Relaxed crystal structures

ZnGa2O2 (P63/mmc), relaxed in r2SCAN:
{"group": "P6_3/mmc", "cell": {"a": 2.997, "c": 17.874}, "sites": [["Zn", "2c", "1/3", "2/3", 0.25], ["Ga", "4e", 0, 0, 0.123], ["O", "4f", "1/3", "2/3", 0.5801]]}

GaO (Pbca), no spin, relaxed in r2SCAN:
{"group": "Pbca", "cell": {"a": 5.467, "b": 5.01, "c": 8.361}, "sites": [["Ga", "8c", 0.4323, 0.0387, 0.1357], ["O", "8c", 0.3753, 0.3959, 0.1967]]}

ZnGa2O2 (Pbca), relaxed in r2SCAN:
{"group": "Pbca", "cell": {"a": 5.443, "b": 4.856, "c": 12.316}, "sites": [["Zn", "4b", 0.5, 0, 0], ["Ga", "8c", 0.4314, 0.237, 0.1691], ["O", "8c", 0.3932, 0.6107, 0.2072]]}

ZnGa2O2 (P21/c), relaxed in r2SCAN:
{"group": "P2_1/c", "cell": {"a": 42.497, "b": 5.417, "c": 4.97, "beta": 90.97}, "sites": [["Ga", "4e", 0.0267, 0.4334, 0.045], ["O", "4e", 0.0386, 0.3785, 0.4071], ["O", "4e", 0.0604, 0.8784, 0.4102], ["Ga", "4e", 0.0723, 0.9334, 0.0516], ["Ga", "4e", 0.1257, 0.4334, 0.4768], ["O", "4e", 0.1375, 0.3785, 0.1182], ["O", "4e", 0.1593, 0.8785, 0.1214], ["Ga", "4e", 0.1712, 0.9334, 0.4834], ["Ga", "4e", 0.2246, 0.4335, 0.0733], ["O", "4e", 0.2365, 0.3783, 0.4353], ["O", "4e", 0.2583, 0.8782, 0.4384], ["Ga", "4e", 0.2702, 0.9337, 0.0799], ["Ga", "4e", 0.3237, 0.4349, 0.508], ["O", "4e", 0.3359, 0.3756, 0.1514], ["O", "4e", 0.3566, 0.8728, 0.1562], ["Ga", "4e", 0.3696, 0.9376, 0.5154], ["Zn", "4e", 0.4224, 0.1207, 0.5687], ["Zn", "4e", 0.4268, 0.6113, 0.5734], ["Zn", "4e", 0.4752, 0.1331, 0.9002], ["Zn", "4e", 0.4749, 0.6279, 0.9231]]}

ZnGa2O2 (P-1), relaxed in r2SCAN:
{"group": "P-1", "cell": {"a": 42.377, "b": 5.422, "c": 4.992, "alpha": 89.97, "beta": 88.01, "gamma": 91.69}, "sites": [["Ga", "2i", 0.0268, 0.4394, 0.0321], ["Ga", "2i", 0.0268, 0.073, 0.5321], ["O", "2i", 0.0388, 0.3865, 0.3873], ["O", "2i", 0.0388, 0.1315, 0.8873], ["O", "2i", 0.0604, 0.8915, 0.3809], ["O", "2i", 0.0604, 0.6364, 0.8809], ["Ga", "2i", 0.0724, 0.9499, 0.0186], ["Ga", "2i", 0.0724, 0.5835, 0.5187], ["Ga", "2i", 0.126, 0.4622, 0.4229], ["Ga", "2i", 0.126, 0.0959, 0.9229], ["O", "2i", 0.138, 0.4093, 0.0606], ["O", "2i", 0.138, 0.1543, 0.5606], ["O", "2i", 0.1596, 0.9143, 0.0543], ["O", "2i", 0.1596, 0.6593, 0.5543], ["Ga", "2i", 0.1716, 0.9727, 0.4094], ["Ga", "2i", 0.1716, 0.6064, 0.9095], ["Ga", "2i", 0.2252, 0.4853, -0.0264], ["Ga", "2i", 0.2252, 0.1187, 0.4736], ["O", "2i", 0.2371, 0.4322, 0.3288], ["O", "2i", 0.2371, 0.1774, 0.8288], ["O", "2i", 0.2588, 0.9372, 0.3225], ["O", "2i", 0.2588, 0.6825, 0.8225], ["Ga", "2i", 0.2708, 0.996, -0.0399], ["Ga", "2i", 0.2707, 0.629, 0.4603], ["Ga", "2i", 0.3245, 0.5092, 0.3673], ["Ga", "2i", 0.3245, 0.1406, 0.8667], ["O", "2i", 0.3366, 0.4528, 0.0067], ["O", "2i", 0.3369, 0.203, 0.5064], ["O", "2i", 0.3574, 0.9552, 0.0017], ["O", "2i", 0.3573, 0.7105, 0.5026], ["Ga", "2i", 0.3704, 1.0223, 0.354], ["Ga", "2i", 0.3703, 0.6478, 0.855], ["Zn", "2i", 0.427, -0.0023, 0.8641], ["Zn", "2i", 0.4236, 0.4846, 0.8652], ["Zn", "2i", 0.4235, 0.2254, 0.3695], ["Zn", "2i", 0.4267, 0.7214, 0.363], ["Zn", "2i", 0.476, 0.2556, 0.6635], ["Zn", "2i", 0.4746, 0.7458, 0.6897], ["Zn", "2i", 0.4761, -0.0099, 0.1865], ["Zn", "2i", 0.474, 0.4834, 0.167]]}

ZnGa2O2 (P21/c), relaxed in r2SCAN:
{"group": "P2_1/c", "cell": {"a": 41.52, "b": 5.524, "c": 5.043, "beta": 92.42}, "sites": [["Ga", "4e", 0.0273, 0.4312, 0.046], ["O", "4e", 0.0397, 0.3725, 0.4052], ["O", "4e", 0.0604, 0.8726, 0.4123], ["Ga", "4e", 0.0728, 0.9311, 0.0618], ["Ga", "4e", 0.1275, 0.4314, 0.5074], ["O", "4e", 0.1398, 0.3725, 0.1568], ["O", "4e", 0.1607, 0.8723, 0.1638], ["Ga", "4e", 0.173, 0.9317, 0.5231], ["Ga", "4e", 0.2277, 0.4291, 0.114], ["O", "4e", 0.2403, 0.3735, 0.473], ["O", "4e", 0.2604, 0.874, 0.4782], ["Ga", "4e", 0.2732, 0.9267, 0.1292], ["Ga", "4e", 0.3269, 0.429, 0.5514], ["O", "4e", 0.3364, 0.3762, 0.1973], ["O", "4e", 0.3655, 0.9042, 0.1705], ["Zn", "4e", 0.3713, 0.9425, 0.5664], ["Ga", "4e", 0.4303, 0.0453, 0.6087], ["Zn", "4e", 0.4096, 0.4913, 0.5814], ["Zn", "4e", 0.4778, 0.1717, 0.9539], ["Zn", "4e", 0.4674, 0.6924, 0.7955]]}

ZnGa2O2 (P21/m), relaxed in r2SCAN:
{"group": "P2_1/m", "cell": {"a": 46.57, "b": 2.982, "c": 5.683, "beta": 100.44}, "sites": [["Ga", "2e", 0.0899, 0.25, 0.7597], ["Ga", "2e", 0.0432, 0.25, 0.1927], ["Ga", "2e", 0.1089, 0.75, 0.2766], ["Ga", "2e", 0.0241, 0.75, 0.6769], ["O", "2e", 0.1105, 0.25, 0.0654], ["O", "2e", 0.0228, 0.25, 0.8872], ["O", "2e", 0.0663, 0.75, 0.2337], ["O", "2e", 0.0668, 0.75, 0.7186], ["O", "2e", 0.1128, 0.25, 0.5237], ["O", "2e", 0.0202, 0.25, 0.4279], ["Ga", "2e", 0.2243, 0.75, 0.713], ["Ga", "2e", 0.1754, 0.75, 0.1408], ["Ga", "2e", 0.24, 0.25, 0.2377], ["Ga", "2e", 0.1577, 0.25, 0.6276], ["O", "2e", 0.2449, 0.75, 0.0239], ["O", "2e", 0.1554, 0.75, 0.8353], ["O", "2e", 0.1983, 0.25, 0.1801], ["O", "2e", 0.2007, 0.25, 0.6755], ["O", "2e", 0.2454, 0.75, 0.4662], ["O", "2e", 0.1533, 0.75, 0.3805], ["Ga", "2e", 0.312, 0.75, 0.0948], ["Ga", "2e", 0.3121, 0.75, 0.5984], ["Ga", "2e", 0.3636, 0.25, 0.1716], ["Ga", "2e", 0.3636, 0.25, 0.67], ["Zn", "2e", 0.4046, 0.75, 0.4825], ["Zn", "2e", 0.4045, 0.75, 0.9827], ["Zn", "2e", 0.443, 0.25, 0.2899], ["Zn", "2e", 0.4429, 0.25, 0.79], ["Zn", "2e", 0.481, 0.75, 0.0962], ["Zn", "2e", 0.481, 0.75, 0.5971]]}

ZnGa2O2 (P21/c), relaxed in r2SCAN:
{"group": "P2_1/c", "cell": {"a": 11.835, "b": 5.35, "c": 4.847, "beta": 112.18}, "sites": [["Ga", "4e", 0.1039, 0.4376, 0.1395], ["O", "4e", 0.1506, 0.3811, 0.5498], ["O", "4e", 0.2369, 0.8784, 0.6267], ["Ga", "4e", 0.287, 0.9399, 0.3081], ["Zn", "4e", 0.4789, 0.105, 0.2428]]}

ZnGa2O2 (P21/c), relaxed in r2SCAN+rVV10:
{"group": "P2_1/c", "cell": {"a": 42.392, "b": 5.375, "c": 4.939, "beta": 88.79}, "sites": [["Ga", "4e", 0.0266, 0.4338, 0.0407], ["O", "4e", 0.0382, 0.3821, 0.4021], ["O", "4e", 0.061, 0.8821, 0.3979], ["Ga", "4e", 0.0725, 0.9338, 0.0324], ["Ga", "4e", 0.1257, 0.4338, 0.4317], ["O", "4e", 0.1373, 0.3821, 0.0661], ["O", "4e", 0.1601, 0.8821, 0.062], ["Ga", "4e", 0.1717, 0.9338, 0.4234], ["Ga", "4e", 0.2248, 0.4339, 0.0048], ["O", "4e", 0.2364, 0.382, 0.3661], ["O", "4e", 0.2592, 0.882, 0.3621], ["Ga", "4e", 0.2708, 0.934, 0.9964], ["Ga", "4e", 0.3241, 0.4356, 0.3986], ["O", "4e", 0.336, 0.3785, 0.0353], ["O", "4e", 0.3576, 0.8752, 0.0336], ["Ga", "4e", 0.3704, 0.939, 0.3907], ["Zn", "4e", 0.4226, 0.1243, 0.4551], ["Zn", "4e", 0.4266, 0.6147, 0.4322], ["Zn", "4e", 0.4751, 0.1306, 0.1034], ["Zn", "4e", 0.4751, 0.6282, 0.0792]]}

ZnGa2O2 (P21/m), relaxed in r2SCAN+rVV10:
{"group": "P2_1/m", "cell": {"a": 46.048, "b": 2.976, "c": 5.659, "beta": 100.46}, "sites": [["Ga", "2e", 0.0907, 0.25, 0.761], ["Ga", "2e", 0.0437, 0.25, 0.1937], ["Ga", "2e", 0.11, 0.75, 0.2776], ["Ga", "2e", 0.0242, 0.75, 0.678], ["O", "2e", 0.1117, 0.25, 0.0663], ["O", "2e", 0.0227, 0.25, 0.8885], ["O", "2e", 0.0671, 0.75, 0.2346], ["O", "2e", 0.0672, 0.75, 0.72], ["O", "2e", 0.1138, 0.25, 0.5251], ["O", "2e", 0.0205, 0.25, 0.4289], ["Ga", "2e", 0.2261, 0.75, 0.7162], ["Ga", "2e", 0.1772, 0.75, 0.1445], ["Ga", "2e", 0.2426, 0.25, 0.2419], ["Ga", "2e", 0.1589, 0.25, 0.6311], ["O", "2e", 0.2473, 0.75, 0.0267], ["O", "2e", 0.1566, 0.75, 0.8394], ["O", "2e", 0.2004, 0.25, 0.1838], ["O", "2e", 0.2022, 0.25, 0.6786], ["O", "2e", 0.2478, 0.75, 0.4713], ["O", "2e", 0.1548, 0.75, 0.3836], ["Ga", "2e", 0.3111, 0.75, 0.0945], ["Ga", "2e", 0.311, 0.75, 0.5992], ["Ga", "2e", 0.3631, 0.25, 0.1727], ["Ga", "2e", 0.3633, 0.25, 0.671], ["Zn", "2e", 0.4047, 0.75, 0.4833], ["Zn", "2e", 0.4046, 0.75, 0.9842], ["Zn", "2e", 0.4431, 0.25, 0.2907], ["Zn", "2e", 0.443, 0.25, 0.7908], ["Zn", "2e", 0.4811, 0.75, 0.0966], ["Zn", "2e", 0.4812, 0.75, 0.5976]]}

ZnGa2O2 (P21/c), relaxed in r2SCAN:
{"group": "P2_1/c", "cell": {"a": 33.551, "b": 4.965, "c": 5.275, "beta": 91.76}, "sites": [["Zn", "2a", 0, 0, 0], ["Zn", "4e", 0.0365, -0.011, 0.5103], ["Zn", "4e", 0.1103, 0.0131, 0.5187], ["Zn", "4e", 0.1544, 0.0796, 0.0292], ["Ga", "4e", 0.0756, 0.5135, 0.5141], ["Ga", "4e", 0.1837, 0.6183, 0.0632], ["Ga", "4e", 0.2507, 0.0417, 0.4981], ["Ga", "4e", 0.3138, 0.5091, 0.6455], ["Ga", "4e", 0.3595, 0.0056, 0.6038], ["Ga", "4e", 0.4221, 0.5014, 0.7302], ["Ga", "4e", 0.4686, 0.0007, 0.6862], ["O", "4e", 0.2617, 0.1318, 0.1578], ["O", "4e", 0.3019, 0.6449, 0.0029], ["O", "4e", 0.3371, 0.1947, 0.8793], ["O", "4e", 0.3692, 0.6549, 0.7505], ["O", "4e", 0.4125, 0.1525, 0.5839], ["O", "4e", 0.4453, 0.6965, 0.4576], ["O", "4e", 0.4787, 0.1511, 0.3317]]}
